Relaxed crystal structures

GeSi3Te4 (Pm-3m), relaxed in r2SCAN+rVV10:
{"group": "Pm-3m", "cell": {"a": 5.812}, "sites": [["Ge", "1a", 0, 0, 0], ["Si", "3c", 0, 0.5, 0.5], ["Te", "1b", 0.5, 0.5, 0.5], ["Te", "3d", 0.5, 0, 0]]}

PbGe3Te4 (Pm-3m), relaxed in r2SCAN+rVV10:
{"group": "Pm-3m", "cell": {"a": 6.106}, "sites": [["Pb", "1a", 0, 0, 0], ["Ge", "3c", 0, 0.5, 0.5], ["Te", "1b", 0.5, 0.5, 0.5], ["Te", "3d", 0.5, 0, 0]]}

Sn3GeTe4 (Pm-3m), relaxed in r2SCAN+rVV10:
{"group": "Pm-3m", "cell": {"a": 6.24}, "sites": [["Ge", "1a", 0, 0, 0], ["Sn", "3c", 0, 0.5, 0.5], ["Te", "1b", 0.5, 0.5, 0.5], ["Te", "3d", 0.5, 0, 0]]}

PbSi3Te4 (Pm-3m), relaxed in r2SCAN+rVV10:
{"group": "Pm-3m", "cell": {"a": 6.008}, "sites": [["Pb", "1a", 0, 0, 0], ["Si", "3c", 0, 0.5, 0.5], ["Te", "1b", 0.5, 0.5, 0.5], ["Te", "3d", 0.5, 0, 0]]}
